Relaxed structures: Pnnm Zr2Se(100) on Fm-3m Cu(110)

1 cell of Zr2Se(100) on 6 of Cu(110), with [001] along [001]; the film is strained by −1.3% and −4.3% in the plane and +2.4% along its normal. The learned potential PET-MAD placed the film on the substrate, for up to three pairs of terminations. DFT then relaxed up to 6 Å on each side of the interface, with the rest of the substrate held and the rest of the film rigid, and the same atoms of each slab alone.

The interface (60 Cu, 12 Se and 24 Zr atoms), relaxed in r2SCAN+rVV10:
96
Lattice="0 3.5694 0 -15.1436 0 0 0 0 38.4" pbc="T T F"
Cu -13.878 1.783 6.655
Cu -11.354 1.783 6.655
Cu -8.83 1.783 6.655
Cu -6.306 1.783 6.655
Cu -3.782 1.783 6.655
Cu -1.258 1.783 6.655
Cu -15.14 3.568 7.79
Cu -12.616 3.568 7.79
Cu -10.092 3.568 7.79
Cu -7.568 3.568 7.79
Cu -5.044 3.568 7.79
Cu -2.52 3.568 7.79
Cu -13.877 1.785 9.088
Cu -11.353 1.785 9.088
Cu -8.829 1.785 9.088
Cu -6.305 1.785 9.088
Cu -3.781 1.785 9.088
Cu -1.257 1.785 9.088
Cu -12.618 0 10.323
Cu -10.094 0 10.323
Cu -7.57 0 10.323
Cu -5.046 0 10.323
Cu -2.523 0 10.323
Cu 0.001 0 10.323
Cu -13.882 1.785 11.561
Cu -11.358 1.785 11.561
Cu -8.834 1.785 11.561
Cu -6.31 1.785 11.561
Cu -3.786 1.785 11.561
Cu -1.262 1.785 11.561
Cu -10.122 0 12.806
Cu -7.575 0 12.786
Cu -5.029 0.001 12.762
Cu -2.484 0.001 12.841
Cu -15.133 0.001 12.892
Cu -12.646 0 12.868
Cu -8.854 1.785 14.005
Cu -6.303 1.786 13.995
Cu -3.732 1.786 14.036
Cu -11.401 1.785 14.089
Cu -13.891 1.786 14.204
Cu -1.223 1.787 14.178
Cu -7.581 0.002 15.231
Cu -5.011 0.002 15.16
Cu -10.147 0 15.263
Cu -2.448 0.003 15.377
Cu -15.116 0.003 15.532
Cu -12.658 0.001 15.463
Cu -8.892 1.785 16.468
Cu -6.302 1.788 16.454
Cu -3.647 1.79 16.533
Cu -11.445 1.784 16.631
Cu -1.196 1.79 16.811
Cu -13.872 1.787 16.884
Cu -4.866 0.005 17.461
Cu -7.732 0.001 17.62
Cu -10.21 3.567 17.653
Cu -2.441 0.006 17.986
Cu -15.09 0.006 18.188
Cu -12.61 3.566 18.155
Se -6.152 0.018 19.326
Zr -4.105 1.799 19.551
Se -9.589 0.021 19.875
Zr -1.092 1.796 20.061
Zr -7.692 1.804 20.53
Zr -13.834 0.023 20.733
Zr -11.305 1.806 20.899
Se -2.878 0.015 21.221
Zr -5.613 0.017 21.929
Zr -9.044 0.019 22.624
Se -11.815 0.02 22.952
Zr -0.948 0.016 23.142
Zr -3.448 1.801 23.222
Zr -13.754 1.804 23.622
Zr -7.016 1.803 24.125
Se -5.074 0.018 24.581
Zr -10.481 1.805 24.658
Se -1.031 1.8 25.27
Se -8.608 0.019 25.396
Zr -2.904 0.018 26.007
Se -12.652 1.802 26.17
Zr -14.601 0.017 26.652
Zr -6.202 0.019 27.024
Zr -8.565 1.803 27.436
Zr -11.095 0.017 27.496
Se -4.237 1.802 27.587
Zr -1.46 1.8 28.182
Zr -13.279 1.802 28.926
Zr -3.558 0.016 29.507
Se -10.47 1.802 29.528
Zr -6.081 1.802 29.711
Zr -8.424 0.017 29.928
Zr -0.172 0.016 30.443
Zr -11.928 0.016 30.909
Se -2.17 1.803 31.017
Se -13.73 1.803 31.826

The strained slab of Pnnm Zr2Se(100) alone (12 Se and 24 Zr atoms), relaxed in r2SCAN+rVV10:
36
Lattice="0 3.5694 0 -15.1436 0 0 0 0 26.88" pbc="T T F"
Se -6.059 0.022 6.966
Se -9.66 0.023 7.736
Zr -4.229 1.807 7.87
Zr -7.667 1.807 8.345
Zr -0.794 1.806 8.795
Zr -13.558 0.022 8.995
Se -2.822 0.022 9.304
Zr -11.068 1.808 9.264
Zr -5.629 0.022 9.855
Zr -8.984 0.023 10.601
Se -11.761 0.023 11.195
Zr -0.92 0.021 11.328
Zr -3.454 1.807 11.313
Zr -13.721 1.807 11.734
Zr -6.985 1.807 12.12
Se -5.045 0.022 12.616
Zr -10.435 1.809 12.761
Se -0.985 1.804 13.373
Se -8.562 0.023 13.498
Zr -2.858 0.022 14.11
Se -12.605 1.806 14.273
Zr -14.555 0.021 14.755
Zr -6.156 0.023 15.127
Zr -8.519 1.807 15.539
Zr -11.049 0.021 15.599
Se -4.191 1.806 15.689
Zr -1.414 1.804 16.285
Zr -13.233 1.806 17.029
Zr -3.512 0.02 17.61
Se -10.424 1.806 17.631
Zr -6.034 1.806 17.814
Zr -8.378 0.021 18.031
Zr -0.126 0.021 18.546
Zr -11.882 0.02 19.012
Se -2.123 1.807 19.12
Se -13.684 1.807 19.928
